Relaxed structures from a DFT study of the aqueous equilibrium [Ga(H2O)6]³⁺ + HS⁻ ⇌ [Ga(HS)(H2O)5]²⁺ + H2O; ligand, in any protonation state: sulfide

They can include metastable forms and fragments. Learned potentials proposed many of the starting structures.

A dissolved species (1 Ga, 11 H, 5 O and 1 S atoms, charge +2, singlet), relaxed in B3LYP-D4 in a continuum of water:
18
pbc="F F F"
Ga 0.269 -0.101 -0.286
S 1.197 -0.568 -2.314
O 2.088 0.41 0.533
O -1.684 -0.556 -0.751
O 0.501 -1.965 0.54
O -0.462 0.322 1.598
O -0.084 1.899 -0.645
H 0.03 -0.869 -2.917
H 2.222 1.359 0.702
H 2.337 -0.054 1.352
H -2.131 -1.198 -0.171
H -2.286 0.205 -0.834
H -0.09 -2.2 1.277
H 0.484 -2.71 -0.087
H 0.014 1.006 2.101
H -1.407 0.551 1.651
H -0.174 2.151 -1.581
H -0.822 2.32 -0.168

A dissolved species (1 Ga, 9 H, 4 O and 1 S atoms, charge +2, singlet), relaxed in B3LYP-D4 in a continuum of water:
15
pbc="F F F"
Ga -0.206 -0.351 -0.032
S -1.699 -1.979 0.226
O 1.394 -1.583 0.385
O 0.707 0.007 -1.732
O -1.482 1.173 -0.557
O 0.538 0.881 1.313
H -2.773 -1.188 0.019
H 2.286 -1.264 0.158
H 1.456 -1.915 1.299
H 0.365 0.699 -2.327
H 1.68 0.05 -1.761
H -1.073 2.024 -0.799
H -2.195 1.384 0.072
H -0.054 1.56 1.688
H 1.055 0.502 2.048

A dissolved species (1 Ga, 9 H, 4 O and 1 S atoms, charge +2, singlet), relaxed in B3LYP-D4 in a continuum of water:
15
pbc="F F F"
Ga -0.355 -0.13 -0.143
S -2.091 -1.38 -0.751
O 0.1 1.564 -1.028
O -1.452 1.004 1.185
O 0.909 -0.44 1.337
O 1.077 -0.939 -1.374
H -1.375 -2.169 -1.58
H 1.026 1.741 -1.277
H -0.282 2.402 -0.709
H -1.022 1.805 1.534
H -1.824 0.54 1.958
H 0.553 -0.436 2.245
H 1.513 -1.203 1.261
H 1.286 -1.881 -1.24
H 1.936 -0.479 -1.418

A dissolved species (1 Ga, 9 H, 4 O and 1 S atoms, charge +2, singlet), relaxed in B3LYP-D4 in a continuum of water:
15
pbc="F F F"
Ga -0.204 -0.355 -0.029
S -1.693 -1.987 0.23
O 1.397 -1.585 0.383
O 0.715 0 -1.728
O -1.484 1.167 -0.553
O 0.532 0.88 1.316
H -2.77 -1.194 0.045
H 2.28 -1.303 0.082
H 1.506 -1.857 1.312
H 0.309 0.613 -2.367
H 1.673 0.184 -1.715
H -1.074 2.015 -0.804
H -2.193 1.386 0.079
H -0.074 1.53 1.717
H 1.08 0.509 2.032

A dissolved species with 12 outer waters (1 Ga, 35 H, 17 O and 1 S atoms, charge +2, singlet), relaxed in B3LYP-D4 in a continuum of water:
54
pbc="F F F"
Ga -0.586 -0.529 -0.807
S -0.339 -2.681 -1.699
O -0.967 0.452 -2.536
O -2.584 -0.881 -0.591
O 1.378 -0.072 -0.88
O -0.276 -1.115 1.136
O -0.974 1.268 0.056
H 0.997 -2.744 -1.535
H -0.623 -0.009 -3.349
H -0.651 1.397 -2.577
H -2.8 -1.274 0.298
H -3.161 -0.07 -0.651
H 1.732 0.528 -1.591
H 1.794 0.192 -0.014
H 0.222 -1.965 1.315
H 0.146 -0.432 1.681
H -1.551 1.267 0.862
H -0.303 1.998 0.115
O 2.569 0.547 1.44
H 2.87 -0.296 1.856
H 2.012 0.982 2.103
O -0.1 -1.108 -4.537
H -0.059 -1.829 -3.869
H 0.822 -0.959 -4.8
O -4.196 1.266 -0.399
H -3.92 2.04 -0.913
H -3.845 1.422 0.505
O 2.406 1.619 -2.679
H 2.776 1.288 -3.511
H 1.62 2.165 -2.914
O 0.693 3.359 -0.046
H 0.529 4.137 0.507
H 1.676 3.205 -0.044
O 1.018 -3.293 1.867
H 1.219 -3.96 1.192
H 1.886 -2.904 2.134
O 3.309 -1.904 2.516
H 4.121 -2.248 2.111
H 3.502 -1.871 3.467
O -2.804 1.049 2.017
H -2.804 1.461 2.894
H -2.939 0.081 2.157
O -1.525 -3.509 3.099
H -0.601 -3.469 2.771
H -1.457 -3.4 4.059
O 3.318 2.702 -0.237
H 3.201 2.331 -1.137
H 3.285 1.922 0.354
O 0.022 2.939 -2.651
H -0.385 3.655 -3.161
H 0.175 3.282 -1.737
O -3.186 -1.684 1.919
H -2.576 -2.333 2.358
H -4.083 -2.015 2.074
